Relaxed structures from a DFT study of C on As's site at the perfect screw dislocation in GaAs (F-43m)

They can include metastable forms and reference structures, such as a clean host or a free molecule. Learned potentials proposed many of the starting structures, and made any amorphous part.

The defect in the dipole's cell (As287CGa288, charge +1), relaxed in r2SCAN:
576
Lattice="21.2493 -19.6576 2.0034 20.655 19.6576 -2.0062 0 0 16.0337" pbc="T T T"
Ga 30.11 10.23 -0.985
As 27.783 9.453 -0.761
Ga 13.835 6.895 -0.671
As 13.84 9.351 -0.74
As 25.464 6.193 -0.567
Ga 16.153 10.184 -0.594
Ga 23.122 10.263 -0.57
As 16.15 12.639 -0.559
Ga 25.431 13.552 -0.598
As 18.509 6.128 -0.501
Ga 20.817 6.97 -0.487
As 20.808 9.424 -0.529
As 23.114 12.718 -0.509
Ga 18.459 13.478 -0.473
Ga 18.538 3.676 -0.355
As 18.433 15.931 -0.327
Ga 20.734 16.783 -0.299
Ga 16.431 0.384 -0.037
Ga 23.254 0.442 -0.047
Ga 40.717 0.399 0.027
As 20.655 19.231 -0.034
Ga 5.787 0.481 0.111
As 25.726 -3.647 0.402
Ga 14.125 -2.954 0.384
As 5.688 2.921 0.385
Ga 35.936 3.56 0.401
Ga 28.048 -2.822 0.482
As 33.614 2.632 0.518
Ga 8.003 3.697 0.622
As 11.856 -3.883 0.692
As 8.009 6.165 0.736
As 30.401 -6.922 0.844
Ga 11.814 -6.299 0.767
Ga 31.299 6.937 0.875
As 10.332 9.411 0.986
As 31.292 9.395 0.965
As 9.463 -6.974 1.111
Ga 10.328 6.946 1.065
Ga 32.686 -6.06 1.173
As 32.653 -3.541 1.23
Ga 28.925 3.707 1.199
As 28.971 6.157 1.172
Ga 12.656 10.204 1.201
As 12.727 2.786 1.334
Ga 26.618 10.272 1.283
As 15.014 6.097 1.379
Ga 24.296 7.001 1.447
As 17.32 9.383 1.427
As 24.296 9.454 1.418
As 26.619 12.733 1.358
Ga 14.969 13.466 1.423
Ga 7.041 -2.77 1.525
Ga 15.028 3.638 1.526
As 21.987 6.159 1.526
Ga 17.328 6.928 1.478
Ga 19.633 10.221 1.476
As 19.622 12.675 1.525
Ga 21.932 13.516 1.519
As 4.74 -3.645 1.581
Ga 35 -2.886 1.586
As 26.634 2.927 1.567
As 10.714 -0.569 1.662
As 19.711 2.852 1.686
Ga 22.009 3.707 1.666
As 21.896 15.967 1.677
As 34.753 -0.445 1.797
Ga 12.947 0.37 1.922
Ga 26.707 0.502 1.9
As 17.51 -0.451 2.032
As 24.435 -0.395 1.987
Ga 2.279 0.435 2.002
Ga 19.803 0.406 1.981
Ga 37.129 0.37 1.975
As 6.956 -0.335 2.095
As 20.002 -16.809 2.285
Ga 22.308 -15.956 2.304
As 22.215 -3.687 2.3
Ga 17.573 -2.903 2.281
Ga 24.522 -2.843 2.343
As 22.283 -13.501 2.442
As 19.927 -6.989 2.444
As 15.272 -3.753 2.406
As 37.144 2.809 2.363
Ga 4.532 3.727 2.406
Ga 17.613 -12.761 2.482
Ga 24.595 -12.665 2.519
As 17.616 -10.297 2.536
Ga 19.932 -9.45 2.491
Ga 15.282 -6.208 2.537
Ga 22.24 -6.145 2.452
As 15.292 -13.619 2.571
As 24.593 -10.205 2.551
As 26.91 -6.907 2.62
Ga 10.613 -2.916 2.611
Ga 12.968 -9.485 2.748
Ga 26.906 -9.365 2.687
As 29.253 -3.628 2.652
As 9.175 3.013 2.724
Ga 32.531 3.596 2.658
As 12.97 -7.034 2.767
Ga 29.24 -6.108 2.805
As 32.475 6.068 2.804
Ga 30.115 10.235 3.022
Ga 9.075 0.607 3.068
As 11.52 6.114 3.139
As 33.9 -6.991 3.174
Ga 8.291 -6.105 3.181
As 30.15 2.989 3.192
Ga 11.523 3.645 3.232
Ga 27.795 6.963 3.232
As 27.794 9.427 3.244
Ga 13.835 6.933 3.335
As 13.821 9.399 3.262
As 8.316 -3.634 3.358
Ga 31.554 -2.942 3.364
As 25.469 6.186 3.443
Ga 16.145 10.2 3.41
Ga 23.117 10.255 3.437
As 16.134 12.657 3.441
Ga 25.427 13.544 3.401
As 18.501 6.115 3.506
Ga 20.81 6.961 3.521
As 20.805 9.415 3.477
As 23.111 12.709 3.495
Ga 18.447 13.49 3.533
As 36.207 -3.737 3.555
Ga 3.543 -2.837 3.645
As 16.217 2.814 3.59
Ga 25.471 3.741 3.586
Ga 38.511 -2.897 3.689
As 23.181 2.885 3.69
Ga 18.526 3.66 3.653
As 18.416 15.946 3.681
Ga 20.72 16.793 3.713
As 38.415 -0.447 3.916
Ga 29.851 0.736 3.882
As 3.383 -0.398 3.989
As 20.988 -0.424 3.999
As 27.769 -0.4 4.015
Ga 16.268 0.374 3.974
Ga 23.272 0.438 3.965
Ga 33.913 0.39 4.029
Ga 40.721 0.401 3.985
As 20.617 19.241 3.982
As 13.941 -0.483 4.072
Ga 5.651 0.436 4.076
As 23.478 -16.774 4.284
Ga 18.81 -16.005 4.313
As 18.743 -3.727 4.298
Ga 21.044 -2.874 4.272
Ga 18.764 -6.183 4.442
As 25.686 -3.655 4.425
Ga 14.08 -2.928 4.39
As 5.708 2.904 4.394
Ga 35.99 3.635 4.436
As 18.793 -13.549 4.465
As 25.76 -13.477 4.529
Ga 21.108 -12.704 4.453
As 21.101 -10.246 4.498
Ga 23.417 -9.408 4.539
As 16.454 -7.027 4.525
As 23.406 -6.949 4.485
Ga 28.007 -2.863 4.547
As 31.715 -0.616 4.507
Ga 14.145 -12.778 4.621
Ga 16.457 -9.483 4.557
Ga 25.721 -6.118 4.583
As 33.681 2.791 4.611
Ga 28.074 -12.658 4.703
As 14.144 -10.324 4.7
As 28.074 -10.205 4.714
As 11.746 -3.667 4.677
Ga 7.996 3.831 4.683
Ga 11.761 -6.153 4.767
As 7.986 6.253 4.762
Ga 30.4 -9.428 4.945
As 30.41 -6.972 4.869
Ga 31.299 6.922 4.881
As 10.336 9.414 5.003
As 31.291 9.384 4.966
As 9.453 -6.958 5.126
Ga 10.332 6.954 5.076
Ga 32.764 -6.303 5.2
As 28.971 6.151 5.217
As 32.806 -3.883 5.292
Ga 12.661 10.189 5.258
Ga 26.61 10.269 5.277
As 12.72 2.737 5.372
Ga 28.935 3.7 5.359
As 15.006 6.084 5.38
As 17.318 9.38 5.426
As 24.292 9.448 5.423
As 26.605 12.724 5.361
Ga 7.06 -2.814 5.498
Ga 15.025 3.616 5.539
As 21.985 6.156 5.531
Ga 17.322 6.921 5.484
Ga 24.293 6.996 5.457
Ga 19.632 10.221 5.479
As 19.624 12.678 5.525
Ga 14.978 13.449 5.452
Ga 21.937 13.521 5.522
As 4.746 -3.66 5.58
Ga 35.081 -2.95 5.587
As 26.625 2.914 5.605
Ga 9.039 0.553 5.676
As 19.708 2.851 5.689
Ga 22.007 3.703 5.674
As 21.907 15.977 5.675
As 35.141 -0.497 5.915
As 17.51 -0.46 5.974
As 6.83 -0.393 6.026
As 24.386 -0.398 6.034
Ga 2.264 0.436 6.043
Ga 19.795 0.402 5.95
Ga 37.386 0.379 6.008
Ga 26.651 0.485 5.999
Ga 12.855 0.33 6.135
As 19.995 -16.81 6.282
Ga 22.302 -15.964 6.303
As 22.203 -3.69 6.319
Ga 17.564 -2.909 6.273
As 22.282 -13.509 6.446
As 15.265 -3.762 6.384
Ga 24.504 -2.843 6.375
As 37.196 2.813 6.371
Ga 4.527 3.725 6.387
Ga 17.63 -12.735 6.494
Ga 24.594 -12.67 6.527
Ga 19.936 -9.441 6.503
As 19.925 -6.985 6.459
Ga 15.279 -6.217 6.53
Ga 22.235 -6.146 6.468
As 15.315 -13.568 6.597
As 17.622 -10.279 6.551
As 24.585 -10.215 6.559
As 26.896 -6.94 6.625
Ga 12.964 -9.49 6.72
Ga 26.904 -9.398 6.691
As 12.961 -7.034 6.713
As 29.233 -3.68 6.659
As 9.169 2.867 6.657
Ga 29.219 -6.142 6.808
Ga 10.612 -3.018 6.823
Ga 32.437 3.639 6.758
As 32.465 6.1 6.832
As 31.691 -0.651 7.038
Ga 30.111 10.226 7.028
As 10.699 -0.592 7.083
As 11.506 6.103 7.144
Ga 8.27 -6.114 7.198
Ga 31.584 -3.076 7.217
Ga 11.479 3.64 7.209
Ga 27.77 7.01 7.239
As 27.78 9.455 7.245
As 33.907 -7.013 7.279
As 30.138 2.817 7.309
Ga 13.835 6.896 7.346
As 13.837 9.352 7.28
As 8.273 -3.657 7.397
Ga 16.154 10.178 7.42
Ga 23.121 10.263 7.443
Ga 25.431 13.553 7.41
As 18.508 6.126 7.513
As 25.461 6.186 7.453
Ga 20.817 6.968 7.528
As 20.807 9.423 7.484
As 16.152 12.632 7.454
As 23.112 12.719 7.504
Ga 18.46 13.477 7.543
As 36.21 -3.755 7.604
Ga 3.558 -2.827 7.644
As 16.24 2.82 7.604
Ga 25.465 3.737 7.617
Ga 38.511 -2.905 7.719
As 23.167 2.888 7.703
Ga 18.538 3.674 7.661
As 18.438 15.932 7.689
Ga 20.737 16.785 7.718
Ga 33.848 0.327 7.87
As 38.443 -0.459 8.017
As 3.475 -0.383 8
As 20.919 -0.422 8.013
As 27.807 -0.392 8.033
Ga 16.436 0.383 7.976
Ga 23.201 0.441 7.986
Ga 40.727 0.401 8.038
As 20.651 19.233 7.988
As 14.194 -0.504 8.059
Ga 5.782 0.481 8.127
As 23.469 -16.771 8.293
Ga 18.84 -15.987 8.326
As 18.719 -3.722 8.306
Ga 21.018 -2.872 8.281
As 25.698 -3.664 8.431
Ga 14.126 -2.955 8.399
Ga 30.029 0.523 8.427
As 5.685 2.921 8.401
Ga 35.992 3.614 8.429
As 18.809 -13.537 8.472
As 25.762 -13.476 8.54
Ga 21.12 -12.698 8.46
As 21.107 -10.243 8.506
Ga 23.42 -9.406 8.549
As 16.44 -7.016 8.537
As 23.409 -6.951 8.494
Ga 18.751 -6.178 8.452
Ga 28.009 -2.82 8.546
Ga 14.138 -12.748 8.64
Ga 16.449 -9.472 8.569
Ga 25.723 -6.12 8.589
As 33.684 2.735 8.591
Ga 8.001 3.694 8.639
Ga 28.069 -12.637 8.748
As 14.126 -10.286 8.711
As 28.075 -10.187 8.74
As 11.857 -3.884 8.707
Ga 11.814 -6.3 8.782
As 8.007 6.161 8.756
As 30.405 -6.953 8.879
Ga 31.29 6.956 8.899
Ga 30.407 -9.419 8.962
As 10.335 9.401 9.012
As 31.295 9.411 8.984
As 9.463 -6.976 9.124
Ga 10.328 6.938 9.087
Ga 32.713 -6.157 9.244
As 28.948 6.236 9.211
Ga 12.663 10.18 9.242
Ga 28.949 3.811 9.271
Ga 26.614 10.282 9.291
As 32.695 -3.673 9.368
As 12.727 2.785 9.351
As 15.015 6.096 9.396
As 17.321 9.382 9.444
As 24.294 9.458 9.432
As 26.617 12.74 9.368
Ga 14.985 13.44 9.447
Ga 7.04 -2.77 9.54
Ga 15.029 3.637 9.542
As 21.986 6.16 9.543
Ga 17.329 6.926 9.495
Ga 24.295 7.005 9.465
Ga 19.634 10.22 9.491
As 19.623 12.674 9.542
Ga 21.933 13.516 9.535
As 4.739 -3.644 9.594
Ga 35.032 -2.94 9.606
As 26.659 2.909 9.599
As 10.716 -0.569 9.677
As 19.708 2.853 9.705
Ga 22.005 3.707 9.69
As 21.896 15.968 9.695
As 34.893 -0.494 9.93
Ga 12.95 0.369 9.938
As 24.349 -0.396 10.026
Ga 2.276 0.437 10.021
Ga 19.795 0.408 10.01
Ga 26.613 0.449 9.961
Ga 37.219 0.373 10.029
As 17.505 -0.451 10.053
As 6.954 -0.335 10.11
As 20.009 -16.806 10.298
Ga 22.312 -15.953 10.319
As 22.194 -3.692 10.317
Ga 17.572 -2.902 10.3
As 15.271 -3.751 10.423
Ga 24.491 -2.839 10.362
As 37.179 2.816 10.383
Ga 4.533 3.73 10.424
As 22.286 -13.499 10.458
Ga 17.632 -12.741 10.5
Ga 24.597 -12.662 10.535
Ga 19.936 -9.444 10.509
As 19.923 -6.987 10.463
Ga 22.232 -6.146 10.471
As 15.316 -13.581 10.593
As 17.622 -10.283 10.555
As 24.595 -10.203 10.568
As 26.914 -6.902 10.636
Ga 15.282 -6.204 10.555
Ga 10.615 -2.915 10.626
Ga 26.908 -9.361 10.704
As 29.276 -3.611 10.67
As 9.175 3.012 10.741
Ga 32.491 3.646 10.723
Ga 12.97 -9.475 10.765
As 12.971 -7.027 10.784
Ga 29.243 -6.088 10.82
As 32.486 6.108 10.826
Ga 30.114 10.253 11.038
Ga 9.075 0.606 11.084
Ga 30.073 0.582 11.063
As 33.915 -7.023 11.244
Ga 8.291 -6.101 11.193
As 30.14 3.011 11.228
As 11.521 6.11 11.159
Ga 11.524 3.641 11.251
Ga 27.775 7.023 11.257
As 13.828 9.385 11.295
As 27.785 9.472 11.266
As 8.317 -3.632 11.372
Ga 31.576 -2.889 11.447
Ga 13.838 6.922 11.359
Ga 16.15 10.192 11.433
Ga 25.428 13.544 11.418
As 18.501 6.117 11.524
As 25.466 6.194 11.46
Ga 20.811 6.963 11.537
As 20.806 9.417 11.494
Ga 23.119 10.257 11.453
As 16.142 12.648 11.471
As 23.112 12.71 11.512
As 36.231 -3.768 11.579
As 16.216 2.814 11.608
Ga 25.479 3.743 11.58
Ga 18.453 13.484 11.554
Ga 38.524 -2.907 11.714
Ga 3.544 -2.838 11.661
As 23.184 2.892 11.711
Ga 18.525 3.662 11.672
As 18.421 15.939 11.707
Ga 20.723 16.79 11.735
As 27.915 -0.334 11.945
As 38.435 -0.456 11.98
As 3.383 -0.398 12.006
As 20.978 -0.419 12.036
Ga 16.267 0.376 11.996
Ga 23.257 0.447 12.012
Ga 40.734 0.401 12.023
As 20.626 19.239 12.013
As 13.941 -0.481 12.092
Ga 5.651 0.437 12.092
Ga 33.911 0.354 12.073
As 23.479 -16.772 12.302
Ga 18.835 -15.996 12.333
As 18.742 -3.723 12.319
Ga 21.042 -2.869 12.295
As 25.689 -3.638 12.421
Ga 14.081 -2.925 12.409
As 5.708 2.906 12.412
Ga 36.009 3.643 12.444
As 18.806 -13.541 12.482
As 25.761 -13.473 12.547
Ga 21.118 -12.696 12.471
As 21.108 -10.239 12.515
As 16.457 -7.018 12.544
As 23.414 -6.94 12.499
Ga 18.766 -6.177 12.461
Ga 27.987 -2.773 12.508
Ga 14.156 -12.756 12.642
Ga 16.463 -9.472 12.576
Ga 23.423 -9.399 12.556
Ga 25.727 -6.097 12.593
As 31.711 -0.566 12.574
As 33.711 2.786 12.606
Ga 28.074 -12.653 12.721
As 14.151 -10.306 12.718
As 28.077 -10.199 12.73
As 11.747 -3.661 12.694
Ga 7.997 3.832 12.7
Ga 11.763 -6.145 12.784
As 7.987 6.256 12.778
As 30.413 -6.962 12.88
Ga 31.295 6.956 12.889
Ga 30.401 -9.419 12.962
As 10.337 9.419 13.018
As 31.294 9.41 12.983
As 9.454 -6.944 13.143
Ga 10.332 6.958 13.092
Ga 32.752 -6.276 13.245
As 28.964 6.207 13.221
Ga 28.941 3.767 13.265
Ga 12.66 10.195 13.28
Ga 26.607 10.28 13.307
As 32.796 -3.857 13.353
As 12.72 2.736 13.39
As 15.01 6.078 13.402
As 17.321 9.379 13.449
As 24.291 9.454 13.442
As 26.604 12.732 13.386
Ga 7.062 -2.813 13.514
Ga 17.324 6.92 13.504
Ga 24.292 7.002 13.469
Ga 19.635 10.22 13.498
As 19.628 12.676 13.546
Ga 14.978 13.457 13.473
Ga 21.94 13.519 13.541
As 4.748 -3.66 13.597
Ga 35.079 -2.98 13.589
As 26.654 2.934 13.598
Ga 15.026 3.613 13.559
As 21.984 6.161 13.551
Ga 9.04 0.554 13.691
As 19.708 2.854 13.709
Ga 22.005 3.709 13.687
As 21.91 15.974 13.696
As 35.121 -0.542 13.943
Ga 26.767 0.497 13.93
As 17.509 -0.456 14
As 6.831 -0.392 14.041
As 24.471 -0.377 14.04
Ga 19.793 0.406 13.981
Ga 2.271 0.436 14.066
Ga 37.355 0.376 14.056
Ga 12.853 0.33 14.154
As 20.005 -16.808 14.306
Ga 22.31 -15.959 14.325
As 22.219 -3.677 14.335
Ga 17.567 -2.904 14.294
As 15.268 -3.757 14.404
Ga 24.525 -2.825 14.377
As 37.189 2.809 14.389
Ga 4.53 3.729 14.405
As 22.29 -13.502 14.466
Ga 17.64 -12.728 14.51
Ga 24.602 -12.657 14.545
Ga 19.943 -9.433 14.52
As 19.934 -6.977 14.476
Ga 15.283 -6.211 14.55
Ga 22.246 -6.134 14.482
As 15.327 -13.561 14.61
As 17.63 -10.272 14.568
As 24.598 -10.198 14.575
As 26.924 -6.902 14.631
As 29.274 -3.588 14.603
Ga 12.969 -9.476 14.738
Ga 26.918 -9.368 14.704
As 12.965 -7.023 14.731
C 31.705 -0.639 14.698
As 9.17 2.868 14.673
Ga 32.502 3.672 14.709
Ga 29.247 -6.064 14.803
Ga 10.612 -3.016 14.842
As 32.473 6.122 14.83
Ga 31.57 -2.646 15.089
As 10.698 -0.591 15.102
Ga 8.27 -6.11 15.219
Ga 30.156 0.444 15.241
As 30.17 2.88 15.182
Ga 11.478 3.641 15.225
As 11.506 6.105 15.16
As 33.907 -7.006 15.301
Ga 27.778 7.007 15.258
As 8.274 -3.654 15.415
As 36.198 -3.751 15.631
Ga 33.465 0.159 15.642
As 16.241 2.82 15.624
Ga 25.462 3.746 15.586
Ga 38.499 -2.912 15.738
Ga 3.561 -2.829 15.663
As 23.172 2.889 15.712
As 38.43 -0.466 16.045
As 3.483 -0.385 16.019
As 20.957 -0.416 16.028
As 27.984 -0.373 16.024
As 14.191 -0.503 16.079
As 23.472 -16.77 16.314
Ga 18.836 -15.991 16.347
As 18.731 -3.716 16.324
Ga 21.034 -2.866 16.297
As 18.808 -13.539 16.49
Ga 21.12 -12.696 16.478
As 21.112 -10.24 16.522
As 23.423 -6.941 16.508
Ga 18.758 -6.173 16.469
As 25.765 -13.471 16.558
Ga 16.454 -9.468 16.585
Ga 23.426 -9.399 16.565
As 16.446 -7.012 16.554
Ga 25.741 -6.108 16.598
Ga 14.147 -12.739 16.652
As 14.132 -10.28 16.726
Ga 28.072 -12.627 16.763
As 28.079 -10.174 16.754
Ga 30.409 -9.396 16.969
